Relaxed structures: Pna21 ZnSiN2(010) on Pmc21 AlGaN2(100) [wurtzite (11-20)]

1 cell of ZnSiN2(010) on 1 of AlGaN2(100), with [001] along [001]; the film is strained by +3.9% and +1.4% in the plane and −1.6% along its normal. The learned potential PET-MAD placed the film on the substrate, for up to three pairs of terminations. DFT then relaxed up to 6 Å on each side of the interface, with the rest of the substrate held and the rest of the film rigid, and the same atoms of each slab alone.

The interface (12 Al, 12 Ga, 48 N, 12 Si and 12 Zn atoms), relaxed in r2SCAN+rVV10:
96
Lattice="5.0877 0 0 0 5.4351 0 0 0 50.4" pbc="T T F"
N 0.616 0.947 7.316
N 3.158 4.485 7.317
Ga 2.424 0.736 7.496
Ga 4.968 4.695 7.496
Al 0.004 1.836 8.824
N 3.204 1.845 8.849
N 0.656 3.588 8.85
Al 2.545 3.597 8.823
Ga 2.541 0.906 10.45
N 0.579 0.953 10.426
N 3.122 4.481 10.425
Ga 5.083 4.528 10.45
N 3.194 1.85 11.999
Al 5.086 1.818 12.001
N 0.649 3.585 12
Al 2.541 3.617 12
N 0.58 0.944 13.569
Ga 2.542 0.915 13.569
N 3.124 4.491 13.569
Ga 5.086 4.52 13.569
Al 0 1.816 15.139
N 3.199 1.854 15.139
N 0.655 3.581 15.139
Al 2.544 3.619 15.139
N 0.58 0.944 16.71
Ga 2.542 0.915 16.71
N 3.124 4.491 16.71
Ga 5.086 4.52 16.71
Al 0 1.816 18.281
N 3.199 1.854 18.281
N 0.655 3.581 18.281
Al 2.544 3.619 18.281
N 3.128 4.496 19.843
Ga 5.085 4.522 19.842
N 0.584 0.943 19.853
Ga 2.542 0.915 19.853
Al 0.004 1.821 21.423
N 3.198 1.851 21.438
N 0.653 3.586 21.4
Al 2.54 3.62 21.407
N 0.581 0.943 23.001
Ga 2.541 0.906 22.997
N 3.131 4.493 22.962
Ga 5.086 4.518 22.977
N 0.662 3.578 24.494
Al 2.523 3.666 24.546
Al 0.035 1.85 24.559
N 3.184 1.829 24.65
N 3.055 4.718 25.989
Si 2.599 0.936 26.079
Zn 5.086 4.536 26.1
N 0.802 1.095 26.16
N 3.357 1.713 27.444
Si 0.024 1.767 27.607
Zn 2.567 3.619 27.605
N 0.512 3.454 27.792
N 0.516 0.742 28.955
Zn 2.582 0.896 29.143
Si 0.027 4.475 29.138
N 3.364 4.417 29.301
N 0.82 3.784 30.53
Zn 0.038 1.861 30.657
Si 2.575 3.71 30.68
N 3.058 2.004 30.831
N 3.056 4.724 32.042
Si 2.574 0.994 32.201
Zn 0.035 4.583 32.214
N 0.822 1.072 32.362
N 3.365 1.7 33.586
Si 0.03 1.774 33.748
Zn 2.575 3.622 33.734
N 0.508 3.48 33.904
N 0.512 0.763 35.117
Zn 2.577 0.904 35.285
Si 0.031 4.492 35.274
N 3.365 4.415 35.431
N 0.822 3.787 36.659
Zn 0.035 1.865 36.804
Si 2.575 3.712 36.818
N 3.056 2.006 36.976
N 3.056 4.724 38.184
Si 2.574 0.995 38.347
Zn 0.035 4.582 38.347
N 0.818 1.066 38.494
N 3.358 1.69 39.739
Zn 2.58 3.609 39.823
Si 0.025 1.762 39.88
N 0.504 3.477 40.02
N 0.521 0.752 41.258
Si 0.057 4.492 41.42
Zn 2.568 0.85 41.521
N 3.388 4.438 41.596
Si 2.503 3.395 42.622
N 0.87 3.725 42.738
Zn 5.006 1.978 42.823
N 3.125 1.951 43.101

The strained slab of Pna21 ZnSiN2(010) alone (24 N, 12 Si and 12 Zn atoms), relaxed in r2SCAN+rVV10:
48
Lattice="5.0877 0 0 0 5.4351 0 0 0 30.24" pbc="T T F"
N 3.114 4.666 6.531
Zn 5.002 4.687 6.806
N 0.863 1.01 6.886
Si 2.496 0.679 6.995
N 3.382 1.721 8.028
Zn 2.563 3.571 8.114
Si 0.052 1.776 8.201
N 0.52 3.47 8.372
N 0.498 0.761 9.602
Si 0.022 4.483 9.747
Zn 2.575 0.894 9.801
N 3.357 4.409 9.892
N 0.815 3.783 11.132
Zn 0.029 1.866 11.278
Si 2.57 3.714 11.278
N 3.052 2.009 11.445
N 3.049 4.723 12.652
Si 2.568 0.993 12.811
Zn 0.029 4.582 12.824
N 0.815 1.071 12.972
N 3.359 1.699 14.197
Zn 2.568 3.621 14.344
Si 0.024 1.773 14.358
N 0.502 3.479 14.514
N 0.505 0.762 15.727
Zn 2.57 0.903 15.895
Si 0.024 4.492 15.884
N 3.359 4.414 16.041
N 0.816 3.786 17.269
Zn 0.028 1.864 17.415
Si 2.569 3.711 17.428
N 3.05 2.005 17.586
N 3.049 4.723 18.794
Si 2.567 0.994 18.958
Zn 0.029 4.581 18.957
N 0.812 1.065 19.104
N 3.352 1.689 20.349
Zn 2.573 3.608 20.433
Si 0.019 1.76 20.49
N 0.497 3.476 20.63
N 0.514 0.751 21.868
Si 0.05 4.491 22.031
Zn 2.562 0.849 22.131
N 3.381 4.437 22.206
Si 2.496 3.394 23.232
N 0.864 3.724 23.348
Zn 5 1.977 23.433
N 3.118 1.95 23.711

The interface (12 Al, 12 Ga, 48 N, 12 Si and 12 Zn atoms), relaxed in r2SCAN+rVV10:
96
Lattice="5.0877 0 0 0 5.4351 0 0 0 50.4" pbc="T T F"
N 0.616 0.947 7.315
N 3.158 4.485 7.315
Ga 2.424 0.736 7.494
Ga 4.968 4.695 7.494
Al 0.004 1.836 8.822
N 3.204 1.845 8.847
N 0.656 3.588 8.848
Al 2.545 3.597 8.821
Ga 2.541 0.906 10.448
N 0.579 0.953 10.424
N 3.122 4.481 10.424
Ga 5.083 4.528 10.448
N 3.194 1.85 11.997
Al 5.086 1.818 11.999
N 0.649 3.585 11.998
Al 2.541 3.617 11.999
N 0.58 0.944 13.567
Ga 2.542 0.915 13.567
N 3.124 4.491 13.567
Ga 5.086 4.52 13.567
Al 0 1.816 15.137
N 3.199 1.854 15.137
N 0.655 3.581 15.137
Al 2.544 3.619 15.137
N 0.58 0.944 16.708
Ga 2.542 0.915 16.708
N 3.124 4.491 16.708
Ga 5.086 4.52 16.708
Al 0 1.816 18.279
N 3.199 1.854 18.279
N 0.655 3.581 18.279
Al 2.544 3.619 18.279
Ga 2.543 0.915 19.842
N 3.128 4.496 19.84
Ga 5.085 4.522 19.85
N 0.584 0.942 19.852
Al 5.086 1.821 21.42
N 3.199 1.855 21.397
N 0.654 3.591 21.437
Al 2.548 3.62 21.406
Ga 2.553 0.927 22.979
N 0.591 0.958 23
N 3.124 4.505 22.958
Ga 5.077 4.541 22.99
N 3.208 1.884 24.492
Al 2.584 3.62 24.538
Al 5.066 1.805 24.564
N 0.651 3.649 24.65
N 3.34 4.454 26
Zn 2.58 0.867 26.089
Si 5.053 4.463 26.079
N 0.489 0.779 26.155
N 0.519 3.463 27.428
Si 0.025 1.763 27.596
Zn 2.577 3.603 27.621
N 3.373 1.69 27.783
N 0.825 1.042 28.964
Si 2.579 0.973 29.149
Zn 0.027 4.562 29.127
N 3.056 4.707 29.314
N 3.048 1.983 30.523
Zn 0.029 1.839 30.675
Si 2.569 3.689 30.669
N 0.814 3.761 30.821
N 3.361 4.39 32.051
Zn 2.571 0.876 32.199
Si 0.026 4.463 32.213
N 0.505 0.735 32.369
N 0.508 3.452 33.581
Si 0.027 1.747 33.739
Zn 2.573 3.593 33.75
N 3.362 1.669 33.896
N 0.819 1.042 35.124
Si 2.572 0.966 35.283
Zn 0.031 4.554 35.269
N 3.052 4.695 35.441
N 3.052 1.979 36.649
Zn 0.031 1.838 36.821
Si 2.571 3.684 36.808
N 0.818 3.762 36.969
N 3.361 4.39 38.194
Zn 2.57 0.869 38.326
Si 0.03 4.462 38.358
N 0.508 0.732 38.503
N 0.504 3.457 39.729
Zn 2.567 3.568 39.842
Si 0.023 1.749 39.863
N 3.35 1.65 40.014
N 0.807 1.063 41.272
Si 2.559 0.979 41.439
Zn 0.013 4.632 41.512
N 3.075 4.729 41.62
Si 2.352 3.54 42.633
N 3.082 2.018 42.731
Zn 5.004 2.126 42.796
N 0.808 3.775 43.105

The strained slab of Pna21 ZnSiN2(010) alone (24 N, 12 Si and 12 Zn atoms), relaxed in r2SCAN+rVV10:
48
Lattice="5.0877 0 0 0 5.4351 0 0 0 30.24" pbc="T T F"
N 3.334 4.379 6.525
Zn 2.462 0.61 6.827
N 0.53 0.688 6.901
Si 4.886 4.604 6.981
N 0.523 3.418 8.002
Zn 2.549 3.515 8.112
Si 0.01 1.733 8.185
N 3.348 1.656 8.361
N 0.802 1.067 9.613
Si 2.56 0.969 9.764
Zn 0.019 4.587 9.784
N 3.042 4.698 9.903
N 3.047 1.986 11.126
Zn 0.019 1.849 11.298
Si 2.569 3.691 11.269
N 0.812 3.765 11.434
N 3.356 4.391 12.661
Zn 2.565 0.878 12.809
Si 0.021 4.465 12.823
N 0.499 0.736 12.979
N 0.502 3.454 14.192
Si 0.022 1.748 14.349
Zn 2.568 3.595 14.36
N 3.356 1.671 14.506
N 0.813 1.043 15.734
Si 2.566 0.968 15.893
Zn 0.026 4.556 15.879
N 3.047 4.697 16.051
N 3.047 1.98 17.259
Zn 0.026 1.839 17.431
Si 2.565 3.685 17.418
N 0.812 3.763 17.579
N 3.356 4.391 18.803
Zn 2.564 0.871 18.936
Si 0.024 4.464 18.968
N 0.503 0.734 19.113
N 0.499 3.459 20.339
Si 0.018 1.75 20.474
Zn 2.562 3.569 20.452
N 3.345 1.652 20.624
N 0.801 1.065 21.882
Si 2.553 0.981 22.049
Zn 0.008 4.634 22.122
N 3.069 4.731 22.23
Si 2.347 3.542 23.243
N 3.076 2.02 23.341
Zn 4.998 2.127 23.406
N 0.802 3.776 23.715

The interface (12 Al, 12 Ga, 48 N, 12 Si and 12 Zn atoms), relaxed in r2SCAN+rVV10:
96
Lattice="5.0877 0 0 0 5.4351 0 0 0 50.4" pbc="T T F"
N 3.234 1.844 7.288
N 0.689 3.591 7.288
Al 4.994 1.993 7.499
Al 2.449 3.441 7.503
Ga 2.554 0.9 8.804
Ga 0.01 4.534 8.805
N 0.597 0.937 8.856
N 3.14 4.497 8.858
Al 0.003 1.819 10.446
N 3.195 1.841 10.422
N 0.65 3.593 10.422
Al 2.546 3.615 10.447
N 0.588 0.94 11.999
Ga 2.547 0.913 11.996
Ga 0.003 4.521 11.996
N 3.132 4.494 12
Al 0 1.816 13.565
N 3.199 1.854 13.565
N 0.655 3.581 13.565
Al 2.544 3.619 13.565
N 0.58 0.944 15.135
Ga 2.542 0.915 15.135
N 3.124 4.491 15.135
Ga 5.086 4.52 15.135
Al 0 1.816 16.706
N 3.199 1.854 16.706
N 0.655 3.581 16.706
Al 2.544 3.619 16.706
N 0.58 0.944 18.277
Ga 2.542 0.915 18.277
N 3.124 4.491 18.277
Ga 5.086 4.52 18.277
Al 5.083 1.818 19.839
N 3.194 1.851 19.843
N 0.65 3.586 19.852
Al 2.542 3.619 19.85
N 0.579 0.94 21.394
Ga 2.532 0.913 21.407
N 3.124 4.491 21.433
Ga 5.085 4.523 21.423
N 3.195 1.843 22.968
Al 5.08 1.808 22.967
N 0.648 3.576 23.002
Al 2.538 3.602 22.989
N 0.594 0.908 24.463
Ga 2.512 0.945 24.55
Ga 0.021 4.541 24.559
N 3.118 4.468 24.613
Zn 5.078 1.81 26.126
N 3.06 1.989 26.058
Si 2.587 3.638 26.1
N 0.804 3.789 26.213
N 3.352 4.425 27.455
Zn 2.555 0.885 27.646
Si 0.015 4.478 27.638
N 0.505 0.729 27.818
N 0.506 3.453 28.987
Si 0.019 1.751 29.166
Zn 2.575 3.606 29.165
N 3.357 1.693 29.333
N 0.812 1.059 30.558
Si 2.566 0.985 30.709
Zn 0.029 4.572 30.687
N 3.049 4.714 30.857
N 3.048 2 32.071
Zn 0.027 1.859 32.242
Si 2.566 3.705 32.23
N 0.813 3.783 32.391
N 3.357 4.411 33.615
Zn 2.566 0.898 33.763
Si 0.022 4.485 33.777
N 0.5 0.756 33.933
N 0.503 3.474 35.145
Si 0.023 1.768 35.303
Zn 2.569 3.615 35.314
N 3.357 1.691 35.459
N 0.814 1.063 36.688
Si 2.567 0.987 36.846
Zn 0.027 4.576 36.833
N 3.048 4.717 37.005
N 3.048 2 38.213
Zn 0.027 1.857 38.376
Si 2.566 3.705 38.376
N 0.81 3.776 38.523
N 3.35 4.4 39.767
Zn 2.572 0.884 39.852
Si 0.017 4.472 39.909
N 0.495 0.753 40.049
N 0.513 3.462 41.287
Si 0.048 1.768 41.449
Zn 2.56 3.56 41.55
N 3.38 1.713 41.625
Si 2.495 0.67 42.651
N 0.862 1.001 42.766
Zn 4.998 4.689 42.852
N 3.116 4.662 43.13
